Relaxed surfaces of Sr2CrSbO6 (C2/m)

Miller indices refer to the conventional cell with roughly a = 9.8 Å, b = 5.6 Å, c = 5.7 Å, beta = 125.6°. A slab's termination, or an adsorbate's site, needn't be the most stable one. Unless it was free, the lattice is the bulk crystal's, which may come from another functional.

A (11-1) slab (4 Cr, 24 O, 4 Sb and 8 Sr atoms), relaxed in r2SCAN+U with the first 20 atoms held:
40
Lattice="5.5687 0 0 0.0348 5.5692 0 0 0 29.4418" pbc="T T F"
O 1.322 4.067 11.65
Cr 0.043 0.044 11.856
O 1.604 1.291 11.859
Sb 2.845 2.829 11.856
O 4.086 4.366 11.853
O 4.368 1.591 12.062
Sr 2.833 0.046 13.821
Sr 0.077 2.849 13.841
O 2.701 2.991 13.82
O 0.243 5.474 13.842
O 4.111 1.305 15.6
Sb 0.065 0.066 15.806
O 1.306 1.604 15.803
Cr 2.867 2.851 15.806
O 4.427 4.098 15.809
O 1.622 4.397 16.012
Sr 2.865 0.087 17.791
O 5.49 0.228 17.77
O 3.032 2.711 17.792
Sr 0.088 2.853 17.771
O 4.109 1.274 7.719
Sb 0.014 0.033 7.985
O 1.331 1.482 7.962
Cr 2.859 2.781 7.964
O 4.336 4.118 7.981
O 1.5 4.277 8.09
Sr 2.814 0.026 9.812
Sr 0.057 2.809 9.816
O 5.454 0.19 9.909
O 2.984 2.672 9.863
O 1.359 4.093 19.601
Cr 0.089 0.089 19.826
O 1.662 1.319 19.764
Sb 2.896 2.863 19.771
O 4.122 4.412 19.772
O 4.43 1.646 19.947
Sr 2.852 0.088 21.59
Sr 0.155 2.973 21.588
O 2.781 2.96 21.754
O 0.23 5.531 21.76

A (11-2) slab (20 Cr, 120 O, 20 Sb and 40 Sr atoms), relaxed in r2SCAN+U with the first 76 atoms held:
200
Lattice="11.1386 0 0 5.5094 18.4406 0 0 0 27.328" pbc="T T F"
O 4.283 2.064 11.63
O 9.853 2.064 11.63
O 7.038 11.284 11.63
O 12.607 11.284 11.63
O 2.572 6.575 11.798
O 8.141 6.575 11.798
O 5.326 15.796 11.798
O 10.896 15.796 11.798
O 1.488 2.245 11.946
O 7.058 2.245 11.946
Sr 5.515 6.711 11.863
Sr 11.084 6.711 11.863
O 4.243 11.465 11.946
O 9.812 11.465 11.946
Sr 8.27 15.931 11.863
Sr 13.839 15.931 11.863
Sb 5.512 3.359 12.471
Sb 11.082 3.359 12.471
Sb 8.267 12.579 12.471
Sb 13.836 12.579 12.471
O 3.967 4.473 12.996
O 9.536 4.473 12.996
O 6.722 13.693 12.996
O 12.291 13.693 12.996
Sr 5.509 0.007 13.079
Sr 11.079 0.007 13.079
O 2.884 0.142 13.144
O 8.453 0.142 13.144
Sr 8.264 9.227 13.079
Sr 13.833 9.227 13.079
O 5.638 9.363 13.144
O 11.208 9.363 13.144
O 6.741 4.654 13.313
O 12.31 4.654 13.313
O 9.496 13.874 13.313
O 15.065 13.874 13.313
Cr 2.71 5.875 13.664
Cr 8.279 5.875 13.664
Cr 5.465 15.095 13.664
Cr 11.034 15.095 13.664
O 4.249 7.096 14.015
O 9.818 7.096 14.015
O 7.003 16.316 14.015
O 12.573 16.316 14.015
O 5.351 2.387 14.184
O 10.921 2.387 14.184
Sr 2.726 2.522 14.249
Sr 8.295 2.522 14.249
O 8.106 11.607 14.184
O 13.675 11.607 14.184
Sr 5.48 11.742 14.249
Sr 11.05 11.742 14.249
O 7.023 7.277 14.332
O 12.592 7.277 14.332
O 9.777 16.497 14.332
O 15.347 16.497 14.332
Sb 5.477 8.391 14.857
Sb 11.047 8.391 14.857
Sb 8.232 17.611 14.857
Sb 13.801 17.611 14.857
O 1.177 0.284 15.382
O 6.747 0.284 15.382
O 3.932 9.505 15.382
O 9.501 9.505 15.382
Sr 5.475 5.039 15.465
Sr 11.044 5.039 15.465
O 2.849 5.174 15.53
O 8.418 5.174 15.53
Sr 8.229 14.259 15.465
Sr 13.799 14.259 15.465
O 5.604 14.394 15.53
O 11.173 14.394 15.53
O 3.951 0.465 15.698
O 9.521 0.465 15.698
O 6.706 9.685 15.698
O 12.275 9.685 15.698
Sb 2.757 2.727 7.713
Sb 8.326 2.727 7.713
O 7.119 13.442 8.337
O 12.689 13.442 8.337
O 1.193 3.6 8.388
O 6.762 3.6 8.388
O 2.827 8.631 8.411
O 8.397 8.631 8.411
O 5.52 17.835 8.425
O 11.089 17.835 8.425
Sr 5.53 8.504 8.524
Sr 11.099 8.504 8.524
O 4.086 13.011 8.517
O 9.655 13.011 8.517
Sr 8.212 17.485 8.486
Sr 13.781 17.485 8.485
O 4.101 3.738 8.638
O 9.67 3.738 8.638
Cr 5.555 5 9.046
Cr 11.124 5 9.046
Cr 8.471 14.037 8.995
Cr 14.041 14.037 8.995
O 2.687 1.429 9.21
O 8.257 1.429 9.21
O 6.974 6.29 9.204
O 12.543 6.29 9.204
O 9.598 15.545 9.232
O 15.167 15.545 9.232
O 4.301 6.422 9.524
O 9.87 6.422 9.524
O 5.447 10.702 9.471
O 11.016 10.702 9.471
Sr 8.434 10.834 9.491
Sr 14.003 10.834 9.49
Sr 5.555 1.594 9.571
Sr 11.124 1.594 9.571
O 7.012 15.68 9.622
O 12.582 15.68 9.621
Sb 2.724 7.535 10.016
Sb 8.294 7.535 10.016
Sb 5.458 16.744 10.044
Sb 11.028 16.744 10.044
Sr 5.633 13.251 10.477
Sr 11.202 13.251 10.476
Sr 2.734 4.258 10.74
Sr 8.303 4.258 10.74
O 6.771 8.616 10.696
O 12.34 8.616 10.696
O 8.367 13.585 10.746
O 13.936 13.585 10.746
O 9.488 17.874 10.675
O 15.057 17.874 10.675
O 5.692 4.376 10.803
O 11.261 4.376 10.803
O 3.989 8.79 10.92
O 9.558 8.79 10.92
O 6.713 18.105 10.909
O 12.282 18.105 10.909
Cr 5.509 10.048 11.24
Cr 11.079 10.048 11.24
Cr 2.739 0.82 11.297
Cr 8.308 0.82 11.297
Cr 8.251 10.93 16.031
Cr 13.82 10.93 16.031
Cr 5.48 1.702 16.088
Cr 11.049 1.702 16.088
O 1.431 2.959 16.408
O 7.001 2.959 16.408
O 4.217 12.085 16.419
O 9.786 12.085 16.419
O 5.298 7.373 16.524
O 10.867 7.373 16.525
O 4.219 3.134 16.632
O 9.788 3.134 16.632
Sr 2.686 7.491 16.588
Sr 8.256 7.491 16.588
O 8.133 16.605 16.582
O 13.702 16.605 16.582
O 7.011 12.316 16.653
O 12.58 12.316 16.653
Sr 5.297 16.939 16.851
Sr 10.866 16.939 16.852
Sb 2.696 4.214 17.312
Sb 8.265 4.214 17.312
Sb 5.471 13.446 17.284
Sb 11.041 13.446 17.284
O 9.487 14.51 17.707
O 15.056 14.51 17.706
Sr 2.556 0.915 17.838
Sr 8.125 0.916 17.837
O 6.688 5.327 17.804
O 12.258 5.327 17.804
Sr 5.435 10.156 17.757
Sr 11.004 10.156 17.757
O 5.543 1.048 17.857
O 11.112 1.048 17.857
O 4.016 5.46 18.124
O 9.585 5.46 18.124
O 8.302 10.321 18.118
O 13.872 10.321 18.118
O 6.901 14.645 18.096
O 12.47 14.645 18.096
Cr 5.435 6.75 18.282
Cr 11.004 6.75 18.282
Cr 8.028 16.153 18.333
Cr 13.597 16.153 18.333
O 6.889 8.011 18.69
O 12.458 8.011 18.69
Sr 5.46 3.246 18.804
Sr 11.029 3.246 18.804
Sr 8.287 12.705 18.843
Sr 13.857 12.705 18.842
O 6.844 17.179 18.811
O 12.414 17.179 18.811
O 2.593 3.118 18.917
O 8.162 3.118 18.917
O 4.227 8.149 18.94
O 9.796 8.149 18.94
O 5.41 12.355 18.903
O 10.98 12.355 18.903
O 9.38 16.748 18.991
O 14.949 16.748 18.991
Sb 8.233 9.022 19.615
Sb 13.802 9.022 19.615

A (100) slab (6 Cr, 36 O, 6 Sb and 12 Sr atoms), relaxed in r2SCAN+U with the first 20 atoms held:
60
Lattice="7.9003 0 0 0.0619 7.9001 0 0 0 25.4405" pbc="T T F"
O 4.157 0.206 11.626
Sr 1.98 1.965 11.639
Sr 5.951 1.985 11.634
O 3.773 3.744 11.648
O 0.238 4.156 11.626
Sr 2.032 5.935 11.634
Sr 5.961 5.915 11.639
O 7.755 7.694 11.648
O 7.912 1.964 13.384
O 5.945 3.946 13.384
O 3.993 5.914 13.384
O 2.026 7.897 13.384
Sb 0 0 13.599
Cr 3.95 0 13.599
Cr 0.03 3.95 13.599
Sb 3.981 3.95 13.599
O 5.936 0.003 13.815
O 3.968 1.985 13.815
O 2.017 3.953 13.815
O 0.049 5.936 13.815
O 0.156 0.15 7.68
O 7.797 3.819 7.686
O 4.137 4.1 7.68
O 3.878 7.769 7.686
Sr 1.929 1.918 7.874
Sr 5.978 2.02 7.873
Sr 5.91 5.868 7.874
Sr 2.058 5.97 7.873
O 5.922 0.014 9.478
O 3.965 1.973 9.48
O 2.003 3.964 9.478
O 0.046 5.923 9.48
Cr 0.002 0.003 9.602
Cr 3.983 3.953 9.602
Sb 3.966 0.017 9.657
Sb 0.047 3.967 9.657
O 1.995 0.007 9.83
O 0.032 1.996 9.828
O 5.976 3.957 9.83
O 4.013 5.946 9.828
O 7.74 3.764 15.534
O 3.821 7.714 15.534
O 0.194 0.183 15.582
Sr 2.005 1.993 15.634
Sr 5.93 1.971 15.637
O 4.175 4.133 15.582
Sr 2.011 5.921 15.637
Sr 5.986 5.943 15.634
O 5.911 0.034 17.342
O 3.944 1.953 17.349
O 1.992 3.984 17.342
O 7.925 5.903 17.349
Cr 0.04 0.033 17.475
Sb 7.922 3.933 17.451
Cr 4.021 3.984 17.475
Sb 4.003 7.883 17.451
O 0.086 2 17.651
O 5.989 3.903 17.664
O 4.067 5.95 17.651
O 2.069 7.853 17.664

A (22-1) slab (10 Cr, 60 O, 10 Sb and 20 Sr atoms), relaxed in r2SCAN+U with the first 38 atoms held:
100
Lattice="9.6905 0 0 3.2864 10.6427 0 0 0 27.2779" pbc="T T F"
O 7.332 0.537 11.914
O 3.312 3.202 11.923
Sr 8.071 3.389 11.85
O 8.975 5.858 11.914
O 4.955 8.523 11.923
Sr 9.714 8.711 11.85
O 2.143 0.637 11.984
O 3.786 5.959 11.984
Sb 4.83 4.35 12.451
Sb 6.474 9.672 12.451
O 5.874 2.742 12.918
O 7.518 8.063 12.918
O 4.706 0.177 12.979
O 10.376 2.843 12.989
O 6.349 5.499 12.979
O 12.019 8.164 12.989
Sr 11.281 5.312 13.052
Sr 12.924 10.633 13.052
Cr 6.42 0.963 13.639
Cr 8.063 6.285 13.639
Sr 3.203 1.936 14.226
Sr 4.846 7.258 14.226
O 8.134 1.749 14.299
O 4.107 4.405 14.289
O 9.777 7.071 14.299
O 5.75 9.727 14.289
O 8.609 4.506 14.36
O 10.252 9.827 14.36
Sb 9.653 2.898 14.827
Sb 11.296 8.219 14.827
O 1.006 1.289 15.294
O 2.65 6.611 15.294
O 5.508 1.39 15.364
Sr 6.413 3.859 15.428
O 1.481 4.046 15.355
O 7.151 6.711 15.364
Sr 8.056 9.18 15.428
O 3.124 9.367 15.355
O 9.019 8.806 7.361
Sb 5.234 7.188 7.683
O 5.051 3.469 8.132
O 8.953 0.364 8.348
O 6.395 8.629 8.329
O 10.703 5.63 8.362
O 6.261 5.778 8.446
Sr 11.289 8.21 8.423
Sr 9.864 2.821 8.515
Cr 8.227 8.964 8.773
Cr 6.39 3.885 9.008
O 3.989 7.362 9.24
O 2.351 2.06 9.505
O 8.272 4.509 9.519
Sr 3.179 4.691 9.503
O 9.684 10.019 9.604
Sr 4.842 10.282 9.605
O 6.982 2.193 9.655
O 8.693 7.453 9.749
Sb 8.007 0.497 10.032
Sb 9.721 5.76 10.032
Sr 4.721 1.419 10.631
O 5.575 4.35 10.622
O 12.307 9.475 10.566
O 7.176 9.651 10.602
O 9.528 1.62 10.686
O 10.737 4.185 10.653
O 11.204 6.964 10.666
Sr 6.516 6.802 10.774
Cr 1.596 2.402 11.26
Cr 3.206 7.734 11.265
Cr 3.197 4.846 16.018
Cr 4.873 10.157 16.013
Sr 7.968 0.446 16.504
O 3.279 0.284 16.612
O 3.746 3.063 16.625
O 4.955 5.629 16.592
Sr 9.762 5.829 16.646
O 8.908 2.898 16.655
O 10.593 8.24 16.676
O 5.462 8.415 16.712
Sb 4.763 1.488 17.246
Sb 6.477 6.751 17.245
O 9.077 10.438 17.529
O 7.501 5.054 17.623
Sr 3.238 7.608 17.673
O 8.085 7.871 17.674
Sr 1.614 2.557 17.775
O 6.211 2.739 17.759
O 2.442 5.188 17.773
O 4.091 10.528 18.038
Cr 8.094 3.363 18.27
Cr 9.543 8.926 18.505
O 8.224 1.47 18.832
Sr 4.619 4.427 18.763
O 3.781 1.618 18.916
O 5.531 6.884 18.93
O 11.375 9.262 18.949
Sr 6.481 9.68 18.854
O 9.433 3.779 19.146
Sb 9.25 0.06 19.595
O 8.751 9.084 19.917

A (31-2) slab (10 Cr, 60 O, 10 Sb and 20 Sr atoms), relaxed in r2SCAN+U with the first 40 atoms held:
100
Lattice="9.6407 0 0 -3.2519 10.652 0 0 0 27.329" pbc="T T F"
Cr 3.192 3.89 11.623
Cr 1.566 9.216 11.623
Sr 6.394 4.867 12.233
O 1.659 5.054 12.16
Sr 4.768 10.193 12.233
O 0.034 10.38 12.16
O 7.123 2.011 12.274
O 5.497 7.337 12.274
O 2.303 2.318 12.472
O 0.677 7.644 12.472
Sb 1.593 0.509 12.816
Sb -0.033 5.835 12.816
O -0.743 4.026 13.161
O -2.369 9.352 13.161
Sr 4.806 1.477 13.399
O 4.078 4.333 13.358
Sr 3.18 6.803 13.399
O 2.452 9.659 13.358
O -0.099 1.29 13.472
O -1.725 6.616 13.472
Cr 8.009 2.454 14.009
Cr 6.383 7.78 14.009
O 6.477 3.618 14.546
O 4.851 8.944 14.546
Sr 1.571 3.43 14.619
Sr -0.055 8.756 14.619
O 2.3 0.575 14.66
O 0.674 5.901 14.66
O 7.12 0.882 14.857
O 5.494 6.208 14.857
Sb 4.785 4.399 15.202
Sb 3.159 9.725 15.202
O 4.075 2.59 15.546
O 2.449 7.916 15.546
O -0.745 2.897 15.744
O -2.371 8.223 15.744
Sr 9.624 0.041 15.785
Sr 7.998 5.367 15.785
O 3.092 5.18 15.858
O 1.466 10.506 15.858
O 2.595 4.815 7.584
Sb 1.405 3.351 8.034
Sb -0.255 8.643 8.015
O 1.087 1.379 8.379
O -0.654 6.84 8.502
O 5.412 1.779 8.716
Sr 4.728 4.348 8.728
O 3.848 7.268 8.706
O -0.059 4.243 8.917
Sr 3.264 9.696 8.851
O -1.646 9.542 8.982
Cr 0.101 0.071 9.364
Cr -1.565 5.36 9.378
O 0.947 8.894 9.593
O 8.066 1.056 9.715
Sr 1.711 6.237 9.701
O 2.373 3.344 9.83
O 6.429 6.374 9.754
Sr 3.265 0.983 9.906
O 7.084 3.781 10.014
O 5.51 9.125 10.062
Sb 6.407 1.959 10.374
Sb 4.788 7.287 10.378
O 4.04 5.473 10.8
O 5.722 0.147 10.884
O 0.832 0.516 11.017
O -0.804 5.805 11.022
Sr -0.04 2.904 11.057
Sr -1.722 8.176 11.062
O 4.758 2.781 11.172
O 3.133 8.122 11.177
Cr 3.202 1.035 16.416
Cr 1.539 6.333 16.412
O 1.613 2.119 16.88
O -0.101 7.352 16.895
O 5.463 4.422 17.098
O 0.604 4.748 17.132
Sr 4.547 7.246 17.097
O 3.881 9.755 17.067
O -0.85 10.035 17.141
Sr 6.294 1.873 17.162
Sb -0.051 2.953 17.622
Sb -1.691 8.317 17.628
O 8.878 1.176 17.975
O 6.993 6.567 18.009
O 3.948 1.387 18.157
Sr 3.114 3.847 18.171
O 2.291 6.664 18.151
Sr 1.422 9.26 18.166
O 6.432 9.436 18.198
O 7.899 3.878 18.293
Cr 6.427 4.917 18.592
Cr 4.608 10.037 18.719
Sr 1.628 0.657 19.104
Sr 0.182 5.973 19.179
O 6.785 0.453 19.319
O 0.934 3.166 19.297
O -0.698 8.378 19.303
O 4.307 8.591 19.376
O 5.402 4.718 19.824
